Relaxed structures from a DFT study of these cases:
- Ag in place of one Ni atom 0.7 Å below the Si-terminated NiSi2(111) surface
- Ag in place of one Ni atom 3.8 Å below the Si-terminated NiSi2(111) surface

They can include metastable forms, forms that only their symmetry keeps from distorting, and reference structures, such as a clean host or a free molecule. Many lattices were held, and may come from another functional. Learned potentials proposed many of the starting structures, and made any amorphous part.

A slab (16 Ni and 32 Si atoms), relaxed in rev-vdW-DF2 with the first 16 atoms held:
48
Lattice="7.6835 0 0 -3.8417 6.6541 0 0 0 24.5" pbc="T T F"
Si 0 2.218 5.5
Si 3.842 2.218 5.5
Si -1.921 5.545 5.5
Si 1.921 5.545 5.5
Ni 1.921 1.109 6.284
Ni 5.763 1.109 6.284
Ni 0 4.436 6.284
Ni 3.842 4.436 6.284
Si 0 0 7.068
Si 3.842 0 7.068
Si -1.921 3.327 7.068
Si 1.921 3.327 7.068
Si 1.921 1.109 8.637
Si 5.763 1.109 8.637
Si 0 4.436 8.637
Si 3.842 4.436 8.637
Ni 0 0 9.421
Ni 3.842 0 9.421
Ni -1.921 3.327 9.421
Ni 1.921 3.327 9.421
Si 0 2.218 10.225
Si 3.842 2.218 10.225
Si -1.921 5.545 10.225
Si 1.921 5.545 10.225
Si 0.002 0 11.778
Si 3.843 0 11.778
Si -1.919 3.327 11.778
Si 1.922 3.327 11.778
Ni 0.002 2.218 12.582
Ni 3.843 2.218 12.582
Ni -1.919 5.545 12.582
Ni 1.923 5.545 12.582
Si 1.923 1.109 13.355
Si 5.765 1.109 13.355
Si 0.002 4.436 13.355
Si 3.844 4.436 13.355
Si 0.003 2.218 14.953
Si 3.845 2.218 14.953
Si -1.918 5.545 14.953
Si 1.924 5.545 14.953
Ni 1.924 1.109 15.673
Ni 5.766 1.109 15.673
Ni 0.003 4.436 15.673
Ni 3.845 4.436 15.673
Si 0.003 0 16.393
Si 3.845 0 16.393
Si -1.917 3.327 16.393
Si 1.924 3.327 16.393

A slab (1 Ag, 15 Ni and 32 Si atoms), relaxed in rev-vdW-DF2 with the first 16 atoms held:
48
Lattice="7.6835 0 0 -3.8417 6.6541 0 0 0 24.5" pbc="T T F"
Si 0 2.218 5.5
Si 3.842 2.218 5.5
Si -1.921 5.545 5.5
Si 1.921 5.545 5.5
Ni 1.921 1.109 6.284
Ni 5.763 1.109 6.284
Ni 0 4.436 6.284
Ni 3.842 4.436 6.284
Si 0 0 7.068
Si 3.842 0 7.068
Si -1.921 3.327 7.068
Si 1.921 3.327 7.068
Si 1.921 1.109 8.637
Si 5.763 1.109 8.637
Si 0 4.436 8.637
Si 3.842 4.436 8.637
Ni 0 0 9.433
Ni 3.841 0.006 9.418
Ni 1.926 3.325 9.418
Ni 5.758 3.324 9.418
Si 0.001 2.227 10.222
Si 3.842 2.218 10.223
Si -1.914 5.54 10.223
Si 1.912 5.541 10.223
Si -0.001 0 11.803
Si 3.838 0 11.778
Si -1.919 3.324 11.778
Si 1.922 3.331 11.778
Ni 0.003 2.238 12.567
Ni 3.841 2.218 12.555
Ni -1.905 5.532 12.567
Ni 1.901 5.538 12.567
Si 1.921 1.098 13.325
Si 5.771 1.115 13.325
Si 3.831 4.441 13.325
Si -0.001 4.436 13.48
Si 3.84 2.219 14.965
Si 0.074 2.315 14.96
Si -1.878 5.433 14.96
Si 1.798 5.564 14.96
Ni 1.974 1.003 15.627
Ni 5.826 1.213 15.627
Ni 3.719 4.443 15.628
Si 7.681 0.001 16.319
Si 3.92 0.006 16.412
Si 1.884 3.254 16.414
Si 5.715 3.396 16.414
Ag -0.001 4.437 17.643

A slab (1 Ag, 15 Ni and 32 Si atoms), relaxed in rev-vdW-DF2 with the first 16 atoms held:
48
Lattice="7.6835 0 0 -3.8417 6.6541 0 0 0 24.5" pbc="T T F"
Si 0 2.218 5.5
Si 3.842 2.218 5.5
Si -1.921 5.545 5.5
Si 1.921 5.545 5.5
Ni 1.921 1.109 6.284
Ni 5.763 1.109 6.284
Ni 0 4.436 6.284
Ni 3.842 4.436 6.284
Si 0 0 7.068
Si 3.842 0 7.068
Si -1.921 3.327 7.068
Si 1.921 3.327 7.068
Si 1.921 1.109 8.637
Si 5.763 1.109 8.637
Si 0 4.436 8.637
Si 3.842 4.436 8.637
Ni 3.856 0.008 9.422
Ni 7.669 0.008 9.422
Ni 1.921 3.327 9.444
Ni 5.763 3.311 9.422
Si -1.921 5.545 10.142
Si 0.01 2.224 10.258
Si 3.832 2.224 10.258
Si 1.921 5.533 10.257
Si 3.946 0.06 11.774
Si 7.578 0.06 11.774
Si 5.762 3.204 11.775
Si 1.92 3.327 11.813
Ni 0.005 2.221 12.664
Ni 3.835 2.22 12.664
Ag -1.921 5.543 12.703
Ni 1.92 5.539 12.663
Si 5.762 1.109 13.451
Si 1.92 1.242 13.538
Si 0.116 4.368 13.538
Si 3.724 4.368 13.538
Si -0.006 2.215 15.082
Si 3.846 2.215 15.082
Si 1.92 5.552 15.082
Si -1.921 5.545 15.263
Ni 1.92 1.128 15.849
Ni 5.762 1.109 15.764
Ni 0.016 4.427 15.849
Ni 3.824 4.427 15.849
Si 3.861 0.012 16.567
Si 7.662 0.012 16.567
Si 1.92 3.327 16.566
Si 5.762 3.304 16.567

A slab (1 Ag, 15 Ni and 32 Si atoms), relaxed in rev-vdW-DF2 with the first 16 atoms held:
48
Lattice="7.6835 0 0 -3.8417 6.6541 0 0 0 24.5" pbc="T T F"
Si 0 2.218 5.5
Si 3.842 2.218 5.5
Si -1.921 5.545 5.5
Si 1.921 5.545 5.5
Ni 1.921 1.109 6.284
Ni 5.763 1.109 6.284
Ni 0 4.436 6.284
Ni 3.842 4.436 6.284
Si 0 0 7.068
Si 3.842 0 7.068
Si -1.921 3.327 7.068
Si 1.921 3.327 7.068
Si 1.921 1.109 8.637
Si 5.763 1.109 8.637
Si 0 4.436 8.637
Si 3.842 4.436 8.637
Ni -1.921 3.331 9.406
Ni 1.921 3.327 9.403
Ni -3.838 6.652 9.406
Ni -0.004 6.652 9.406
Si -0.011 2.211 10.21
Si 3.853 2.212 10.21
Si 1.92 5.558 10.21
Si -1.921 5.545 10.363
Si 1.92 3.327 11.764
Si -1.915 3.425 11.797
Si -3.761 6.599 11.798
Si -0.088 6.61 11.797
Ni 0.005 2.209 12.551
Ni 3.846 2.227 12.551
Ni 1.91 5.544 12.551
Si 1.927 1.083 13.294
Si 5.762 1.109 13.32
Si -0.027 4.443 13.294
Si 3.86 4.455 13.294
Ag -1.922 5.545 14.499
Si 0.031 2.235 14.922
Si 3.812 2.236 14.921
Si 1.919 5.508 14.922
Ni 5.763 1.108 15.655
Ni 1.922 1.174 15.705
Ni 0.053 4.404 15.707
Ni 3.785 4.403 15.705
Si 3.882 0.023 16.306
Si 7.644 0.022 16.303
Si 5.761 3.279 16.306
Si 1.92 3.327 16.5
Si -1.921 5.544 17.334
